Relaxed structures from a DFT study of a single Cu adatom on bare monoclinic HfO2(-111)

They can include metastable forms and reference structures, such as a clean host or a free molecule. Learned potentials proposed many of the starting structures, and made any amorphous part.

A clean slab (36 Hf and 72 O atoms), relaxed in r2SCAN+rVV10 with the first 36 atoms held:
108
Lattice="11.8704 0 0 -4.9449 11.0328 0 0 0 24.3" pbc="T T F"
O 7.925 3.174 2
O 2.319 6.852 2
O -3.286 10.529 2
O 10.59 0.415 2.448
O 4.985 4.093 2.448
O -0.62 7.771 2.448
O 4.385 0.5 2.553
O -1.22 4.177 2.553
O 5.045 7.855 2.553
O 8.164 0.628 2.949
Hf 9.442 2.306 2.904
O 2.559 4.306 2.949
Hf 3.837 5.984 2.904
O -3.046 7.983 2.949
Hf -1.768 9.662 2.904
O 1.771 1.988 3.135
O 8.036 5.665 3.135
O 2.431 9.343 3.135
Hf 3.791 2.556 3.16
Hf -1.815 6.234 3.16
Hf 4.451 9.911 3.16
Hf 6.25 0.095 3.445
Hf 0.579 0.316 3.425
Hf 0.645 3.772 3.445
Hf 6.844 3.994 3.425
Hf 6.91 7.45 3.445
Hf 1.239 7.671 3.425
O 5.826 2.098 3.943
O 0.221 5.776 3.943
O 6.486 9.454 3.943
O -0.571 2.208 4.154
O 5.695 5.886 4.154
O 0.089 9.564 4.154
O 8.513 3.061 4.492
O 2.908 6.738 4.492
O -2.697 10.416 4.492
O 3.737 2.895 5.13
O -1.868 6.572 5.13
O 4.398 10.25 5.13
O 6.636 0.181 5.497
O 1.031 3.859 5.497
O 7.296 7.537 5.497
O 0.225 0.263 5.734
O 6.49 3.94 5.734
O 0.885 7.618 5.734
Hf 5.485 2.024 6.033
Hf -0.12 5.702 6.033
Hf 6.146 9.379 6.033
O 4.214 0.43 6.196
O -1.391 4.108 6.196
O 4.874 7.786 6.196
Hf -0.288 2.239 6.275
Hf 5.978 5.917 6.275
Hf 0.373 9.594 6.275
Hf 8.539 3.54 6.5
Hf 2.934 7.218 6.5
Hf -2.671 10.895 6.5
O 9.643 1.671 6.579
O 4.037 5.349 6.579
O -1.568 9.026 6.579
Hf 8.371 0.078 6.742
Hf 2.766 3.755 6.742
Hf -2.839 7.433 6.742
O 1.761 1.839 7.041
O 8.026 5.516 7.041
O 2.421 9.194 7.041
O 7.22 1.92 7.277
O 1.615 5.598 7.277
O -3.99 9.275 7.277
O 4.514 2.884 7.644
O -1.091 6.561 7.644
O 5.174 10.239 7.644
O -0.26 2.722 8.282
O 6.005 6.4 8.282
O 0.4 10.077 8.282
O 8.823 3.571 8.621
O 3.218 7.248 8.621
O -2.388 10.926 8.621
O 8.031 0.004 8.832
O 2.426 3.681 8.832
O -3.179 7.359 8.832
Hf 1.408 1.786 9.349
Hf 7.607 2.007 9.329
Hf 7.673 5.464 9.349
Hf 2.001 5.685 9.329
Hf 2.068 9.141 9.349
Hf -3.604 9.362 9.329
O 0.215 0.115 9.635
Hf 4.461 3.224 9.615
O 6.48 3.792 9.635
Hf -1.144 6.901 9.615
O 0.875 7.47 9.635
Hf 5.121 10.579 9.615
O 5.693 1.475 9.829
O 0.088 5.153 9.829
O 6.353 8.83 9.829
Hf -1.191 3.474 9.871
Hf 5.075 7.152 9.871
Hf -0.53 10.829 9.871
O 9.472 1.602 10.222
O 3.867 5.28 10.222
O -1.738 8.958 10.222
O 3.266 1.687 10.326
O -2.339 5.364 10.326
O 3.927 9.042 10.326
O 0.327 2.605 10.775
O 6.592 6.283 10.775
O 0.987 9.96 10.775

A clean slab (36 Hf and 72 O atoms), relaxed in rev-vdW-DF2 with the first 36 atoms held:
108
Lattice="11.8704 0 0 -4.9449 11.0328 0 0 0 24.3" pbc="T T F"
O 7.925 3.174 2
O 2.319 6.852 2
O -3.286 10.529 2
O 10.59 0.415 2.448
O 4.985 4.093 2.448
O -0.62 7.771 2.448
O 4.385 0.5 2.553
O -1.22 4.177 2.553
O 5.045 7.855 2.553
O 8.164 0.628 2.949
Hf 9.442 2.306 2.904
O 2.559 4.306 2.949
Hf 3.837 5.984 2.904
O -3.046 7.983 2.949
Hf -1.768 9.662 2.904
O 1.771 1.988 3.135
O 8.036 5.665 3.135
O 2.431 9.343 3.135
Hf 3.791 2.556 3.16
Hf -1.815 6.234 3.16
Hf 4.451 9.911 3.16
Hf 6.25 0.095 3.445
Hf 0.579 0.316 3.425
Hf 0.645 3.772 3.445
Hf 6.844 3.994 3.425
Hf 6.91 7.45 3.445
Hf 1.239 7.671 3.425
O 5.826 2.098 3.943
O 0.221 5.776 3.943
O 6.486 9.454 3.943
O -0.571 2.208 4.154
O 5.695 5.886 4.154
O 0.089 9.564 4.154
O 8.513 3.061 4.492
O 2.908 6.738 4.492
O -2.697 10.416 4.492
O 3.732 2.893 5.145
O -1.873 6.571 5.145
O 4.392 10.249 5.145
O 6.639 0.184 5.51
O 1.034 3.861 5.51
O 7.299 7.539 5.51
O 0.222 0.259 5.751
O 6.488 3.937 5.751
O 0.883 7.614 5.751
Hf 5.482 2.022 6.048
Hf -0.123 5.7 6.048
Hf 6.142 9.377 6.048
O 4.209 0.427 6.216
O -1.396 4.104 6.216
O 4.869 7.782 6.216
Hf -0.286 2.242 6.297
Hf 5.98 5.919 6.297
Hf 0.374 9.597 6.297
Hf 8.53 3.531 6.521
Hf 2.925 7.209 6.521
Hf -2.68 10.886 6.521
O 9.641 1.666 6.599
O 4.036 5.344 6.599
O -1.569 9.022 6.599
Hf 8.37 0.07 6.773
Hf 2.764 3.748 6.773
Hf -2.841 7.426 6.773
O 1.755 1.835 7.069
O 8.021 5.513 7.069
O 2.416 9.19 7.069
O 7.213 1.911 7.314
O 1.607 5.589 7.314
O -3.998 9.266 7.314
O 4.515 2.874 7.682
O -1.09 6.552 7.682
O 5.175 10.229 7.682
O -0.271 2.713 8.325
O 5.994 6.391 8.325
O 0.389 10.069 8.325
O 8.82 3.567 8.657
O 3.215 7.245 8.657
O -2.39 10.922 8.657
O 2.422 3.671 8.875
O -3.183 7.349 8.875
O 3.082 11.026 8.875
Hf 1.401 1.778 9.4
Hf 7.602 2.001 9.378
Hf 7.666 5.456 9.4
Hf 1.997 5.678 9.378
Hf 2.061 9.134 9.4
Hf -3.608 9.356 9.378
O 0.207 0.107 9.692
Hf 4.453 3.213 9.667
O 6.473 3.785 9.692
Hf -1.152 6.891 9.667
O 0.868 7.462 9.692
Hf 5.113 10.568 9.667
O 5.688 1.464 9.888
Hf -1.2 3.462 9.931
O 0.083 5.142 9.888
Hf 5.065 7.139 9.931
O 6.348 8.819 9.888
Hf -0.54 10.817 9.931
O 9.46 1.595 10.29
O 3.855 5.273 10.29
O -1.75 8.95 10.29
O 3.258 1.675 10.395
O -2.347 5.352 10.395
O 3.918 9.03 10.395
O 0.324 2.593 10.84
O 6.589 6.271 10.84
O 0.984 9.948 10.84

A clean slab (36 Hf and 72 O atoms), relaxed in PBEsol with the first 36 atoms held:
108
Lattice="11.8704 0 0 -4.9449 11.0328 0 0 0 24.3" pbc="T T F"
O 7.925 3.174 2
O 2.319 6.852 2
O -3.286 10.529 2
O 10.59 0.415 2.448
O 4.985 4.093 2.448
O -0.62 7.771 2.448
O 4.385 0.5 2.553
O -1.22 4.177 2.553
O 5.045 7.855 2.553
O 8.164 0.628 2.949
Hf 9.442 2.306 2.904
O 2.559 4.306 2.949
Hf 3.837 5.984 2.904
O -3.046 7.983 2.949
Hf -1.768 9.662 2.904
O 1.771 1.988 3.135
O 8.036 5.665 3.135
O 2.431 9.343 3.135
Hf 3.791 2.556 3.16
Hf -1.815 6.234 3.16
Hf 4.451 9.911 3.16
Hf 6.25 0.095 3.445
Hf 0.579 0.316 3.425
Hf 0.645 3.772 3.445
Hf 6.844 3.994 3.425
Hf 6.91 7.45 3.445
Hf 1.239 7.671 3.425
O 5.826 2.098 3.943
O 0.221 5.776 3.943
O 6.486 9.454 3.943
O -0.571 2.208 4.154
O 5.695 5.886 4.154
O 0.089 9.564 4.154
O 8.513 3.061 4.492
O 2.908 6.738 4.492
O -2.697 10.416 4.492
O 3.736 2.892 5.13
O -1.869 6.569 5.13
O 4.396 10.247 5.13
O 6.634 0.182 5.496
O 1.029 3.86 5.496
O 7.294 7.537 5.496
O 0.226 0.261 5.73
O 6.492 3.938 5.73
O 0.887 7.616 5.73
Hf 5.482 2.019 6.026
Hf -0.123 5.697 6.026
Hf 6.142 9.374 6.026
O 4.21 0.427 6.193
O -1.395 4.105 6.193
O 4.871 7.783 6.193
Hf -0.285 2.241 6.271
Hf 5.98 5.918 6.271
Hf 0.375 9.596 6.271
Hf 8.533 3.537 6.5
Hf 2.928 7.214 6.5
Hf -2.677 10.892 6.5
O 9.643 1.671 6.579
O 4.038 5.349 6.579
O -1.567 9.027 6.579
Hf 8.372 0.079 6.745
Hf 2.766 3.757 6.745
Hf -2.839 7.435 6.745
O 1.756 1.838 7.04
O 8.021 5.516 7.04
O 2.416 9.193 7.04
O 7.22 1.917 7.274
O 1.615 5.594 7.274
O -3.99 9.272 7.274
O 4.512 2.882 7.638
O -1.093 6.56 7.638
O 5.172 10.237 7.638
O -0.259 2.73 8.277
O 6.007 6.408 8.277
O 0.401 10.085 8.277
O 8.818 3.571 8.621
O 3.212 7.249 8.621
O -2.393 10.926 8.621
O 8.029 0.001 8.829
O 2.424 3.679 8.829
O -3.181 7.356 8.829
Hf 1.404 1.781 9.342
Hf 7.607 2.006 9.325
Hf 7.67 5.459 9.342
Hf 2.002 5.684 9.325
Hf 2.065 9.136 9.342
Hf -3.603 9.362 9.325
O 0.212 0.111 9.63
Hf 4.458 3.22 9.607
O 6.477 3.788 9.63
Hf -1.147 6.898 9.607
O 0.872 7.466 9.63
Hf 5.118 10.575 9.607
O 5.694 1.476 9.84
O 0.089 5.153 9.84
O 6.354 8.831 9.84
Hf -1.19 3.472 9.866
Hf 5.075 7.15 9.866
Hf -0.53 10.827 9.866
O 9.471 1.599 10.212
O 3.866 5.277 10.212
O -1.739 8.954 10.212
O 3.266 1.685 10.315
O -2.339 5.362 10.315
O 3.926 9.04 10.315
O 0.321 2.595 10.769
O 6.586 6.273 10.769
O 0.981 9.95 10.769
